Relaxed structures: Nb13Au3

One point defect at a time was put into Nb13Au3: Au-on-Nb antisite (site 3 of 6); Nb vacancy (site 4 of 6). The perfect cell has 32 atoms. Its lattice was held, and the atoms relaxed.

Nb13Au3 (Pmmm), relaxed in r2SCAN:
{"group": "Pmmm", "cell": {"a": 5.234, "b": 5.235, "c": 10.457}, "sites": [["Au", "1c", 0, 0, 0.5], ["Au", "2t", 0.5, 0.5, 0.2503], ["Nb", "1a", 0, 0, 0], ["Nb", "2o", 0.5, 0.2455, 0], ["Nb", "2p", 0.5, 0.2504, 0.5], ["Nb", "2r", 0, 0.5, 0.127], ["Nb", "2r", 0, 0.5, 0.3781], ["Nb", "4w", 0.2474, 0, 0.2496]]}

Nb13Au3 (Pmmm), relaxed in r2SCAN+rVV10:
{"group": "Pmmm", "cell": {"a": 5.218, "b": 5.219, "c": 10.427}, "sites": [["Au", "1c", 0, 0, 0.5], ["Au", "2t", 0.5, 0.5, 0.2503], ["Nb", "1a", 0, 0, 0], ["Nb", "2o", 0.5, 0.2457, 0], ["Nb", "2p", 0.5, 0.2503, 0.5], ["Nb", "2r", 0, 0.5, 0.127], ["Nb", "2r", 0, 0.5, 0.378], ["Nb", "4w", 0.2475, 0, 0.2498]]}

A neutral Au-on-Nb antisite (site 3 of 6) in Nb13Au3 (Pmmm), 32-atom cell, relaxed in r2SCAN:
{"group": "Fmm2", "cell": {"a": 10.467, "b": 20.913, "c": 10.469}, "sites": [["Au", "4a", 0, 0, 0.1252], ["Au", "8c", 0, 0.1236, 0.7481], ["Au", "8c", 0, 0.1276, 0.2517], ["Au", "8d", 0.2479, 0, 0.4998], ["Nb", "4a", 0, 0, 0.3834], ["Nb", "4a", 0, 0, 0.6259], ["Nb", "4a", 0, 0, 0.8665], ["Nb", "8b", 0.25, 0.25, 0.0006], ["Nb", "8c", 0, 0.249, 0.623], ["Nb", "8c", 0, 0.2491, 0.8773], ["Nb", "16e", 0.1255, 0.1244, 0.0003], ["Nb", "16e", 0.1275, 0.1255, 0.5003], ["Nb", "16e", 0.2466, 0.061, 0.2477], ["Nb", "16e", 0.2468, 0.1859, 0.7512]]}

A neutral Au-on-Nb antisite (site 3 of 6) in Nb13Au3 (Pmmm), 32-atom cell, relaxed in PBEsol:
{"group": "Fmm2", "cell": {"a": 10.38, "b": 20.742, "c": 10.383}, "sites": [["Au", "4a", 0, 0, 0.1257], ["Au", "8c", 0, 0.1237, 0.7485], ["Au", "8c", 0, 0.1275, 0.2516], ["Au", "8d", 0.2482, 0, 0.4997], ["Nb", "4a", 0, 0, 0.3832], ["Nb", "4a", 0, 0, 0.6258], ["Nb", "4a", 0, 0, 0.8673], ["Nb", "8b", 0.25, 0.25, 0.0003], ["Nb", "8c", 0, 0.249, 0.623], ["Nb", "8c", 0, 0.2492, 0.8772], ["Nb", "16e", 0.1254, 0.1243, 0.0002], ["Nb", "16e", 0.1273, 0.1252, 0.5004], ["Nb", "16e", 0.2468, 0.1862, 0.7509], ["Nb", "16e", 0.2469, 0.0612, 0.2479]]}

A neutral Au-on-Nb antisite (site 3 of 6) in Nb13Au3 (Pmmm), 32-atom cell, relaxed in r2SCAN+rVV10:
{"group": "Fmm2", "cell": {"a": 10.437, "b": 20.854, "c": 10.438}, "sites": [["Au", "4a", 0, 0, 0.1253], ["Au", "8c", 0, 0.1236, 0.7482], ["Au", "8c", 0, 0.1275, 0.2516], ["Au", "8d", 0.248, 0, 0.4998], ["Nb", "4a", 0, 0, 0.3832], ["Nb", "4a", 0, 0, 0.6258], ["Nb", "4a", 0, 0, 0.8668], ["Nb", "8b", 0.25, 0.25, 0.0005], ["Nb", "8c", 0, 0.2491, 0.6231], ["Nb", "8c", 0, 0.2492, 0.8771], ["Nb", "16e", 0.1254, 0.1243, 0.0003], ["Nb", "16e", 0.1274, 0.1254, 0.5003], ["Nb", "16e", 0.2465, 0.061, 0.2477], ["Nb", "16e", 0.2468, 0.1859, 0.7512]]}

A neutral Nb vacancy (site 4 of 6) in Nb13Au3 (Pmmm), 32-atom cell, relaxed in r2SCAN:
{"group": "Fmm2", "cell": {"a": 10.467, "b": 10.469, "c": 20.913}, "sites": [["Au", "8c", 0, 0.2499, 0.0008], ["Au", "8d", 0.2464, 0, 0.1248], ["Au", "8d", 0.2485, 0, 0.3735], ["Nb", "4a", 0, 0, 0.0593], ["Nb", "4a", 0, 0, 0.1842], ["Nb", "4a", 0, 0, 0.3133], ["Nb", "4a", 0, 0, 0.4401], ["Nb", "4a", 0, 0, 0.5626], ["Nb", "4a", 0, 0, 0.6902], ["Nb", "4a", 0, 0, 0.931], ["Nb", "8c", 0, 0.2442, 0.751], ["Nb", "16e", 0.1236, 0.2464, 0.6259], ["Nb", "16e", 0.1248, 0.2496, 0.8763], ["Nb", "16e", 0.2423, 0.1275, 0.2501], ["Nb", "16e", 0.2495, 0.1245, 0.9992]]}

A neutral Nb vacancy (site 4 of 6) in Nb13Au3 (Pmmm), 32-atom cell, relaxed in PBEsol:
{"group": "Fmm2", "cell": {"a": 10.38, "b": 10.383, "c": 20.742}, "sites": [["Au", "8c", 0, 0.2499, 0.0006], ["Au", "8d", 0.2466, 0, 0.1251], ["Au", "8d", 0.2491, 0, 0.3733], ["Nb", "4a", 0, 0, 0.0592], ["Nb", "4a", 0, 0, 0.1844], ["Nb", "4a", 0, 0, 0.3129], ["Nb", "4a", 0, 0, 0.4398], ["Nb", "4a", 0, 0, 0.563], ["Nb", "4a", 0, 0, 0.6915], ["Nb", "4a", 0, 0, 0.9302], ["Nb", "8c", 0, 0.2435, 0.7511], ["Nb", "16e", 0.1237, 0.2464, 0.6256], ["Nb", "16e", 0.1249, 0.2499, 0.3764], ["Nb", "16e", 0.2426, 0.1275, 0.2501], ["Nb", "16e", 0.2495, 0.1245, 0.9993]]}

A neutral Nb vacancy (site 4 of 6) in Nb13Au3 (Pmmm), 32-atom cell, relaxed in r2SCAN+rVV10:
{"group": "Fmm2", "cell": {"a": 10.437, "b": 10.438, "c": 20.854}, "sites": [["Au", "8c", 0, 0.2498, 0.0007], ["Au", "8d", 0.2464, 0, 0.1249], ["Au", "8d", 0.2486, 0, 0.3734], ["Nb", "4a", 0, 0, 0.0592], ["Nb", "4a", 0, 0, 0.1842], ["Nb", "4a", 0, 0, 0.3132], ["Nb", "4a", 0, 0, 0.44], ["Nb", "4a", 0, 0, 0.5627], ["Nb", "4a", 0, 0, 0.6906], ["Nb", "4a", 0, 0, 0.9304], ["Nb", "8c", 0, 0.2437, 0.7511], ["Nb", "16e", 0.1237, 0.2464, 0.6258], ["Nb", "16e", 0.1248, 0.2496, 0.8764], ["Nb", "16e", 0.2425, 0.1274, 0.2501], ["Nb", "16e", 0.2495, 0.1245, 0.9993]]}
